Relaxed surfaces of HfIn (R-3m)

Miller indices refer to the conventional cell with roughly a = 3.1 Å, c = 15.4 Å. A slab's termination, or an adsorbate's site, needn't be the most stable one. Unless it was free, the lattice is the bulk crystal's, which may come from another functional.

A (01-12) slab (6 Hf and 6 In atoms), relaxed in r2SCAN:
12
Lattice="3.179 0 0 0 5.3977 0 0 0 27.9452" pbc="T T F"
In 0 1.364 7.177
Hf 1.589 4.046 7.685
In 1.589 0.687 9.964
Hf 0 3.337 10.11
In 0 5.211 12.642
Hf 1.589 2.496 12.718
Hf 0 1.747 15.227
In 1.589 4.429 15.303
Hf 1.589 0.906 17.836
In 0 3.555 17.982
Hf 0 0.197 20.26
In 1.589 2.878 20.768

A (02-21) slab (22 Hf and 22 In atoms), relaxed in r2SCAN:
44
Lattice="3.179 0 0 0 20.3871 0 0 0 30.0805" pbc="T T F"
In 1.589 16.997 7.929
Hf 0 19.602 7.967
In 0 7.198 8.291
Hf 1.589 4.603 9.161
In 1.589 12.043 9.215
Hf 0 14.642 9.186
In 0 1.992 9.265
Hf 0 9.639 10.302
Hf 1.589 19.849 10.381
In 0 17.289 10.766
In 1.589 7.103 11.014
Hf 0 4.527 11.68
Hf 1.589 14.749 11.726
In 0 12.186 12.098
In 1.589 1.969 12.186
Hf 1.589 9.618 12.965
Hf 0 19.797 13.08
In 1.589 17.21 13.615
In 0 7.028 13.669
Hf 1.589 4.445 14.401
Hf 0 14.627 14.434
In 0 1.867 15.04
In 1.589 12.06 15.04
Hf 0 9.494 15.646
Hf 1.589 19.676 15.68
In 0 17.093 16.412
In 1.589 6.911 16.466
Hf 0 4.324 17.001
Hf 1.589 14.503 17.116
In 1.589 1.764 17.895
In 0 11.934 17.982
Hf 1.589 9.372 18.355
Hf 0 19.594 18.401
In 1.589 17.018 19.066
In 0 6.831 19.315
Hf 1.589 4.272 19.7
Hf 0 14.482 19.778
In 0 1.741 20.816
Hf 0 9.479 20.894
In 1.589 12.078 20.865
Hf 1.589 19.518 20.919
In 0 16.922 21.789
Hf 0 4.519 22.113
In 1.589 7.124 22.151
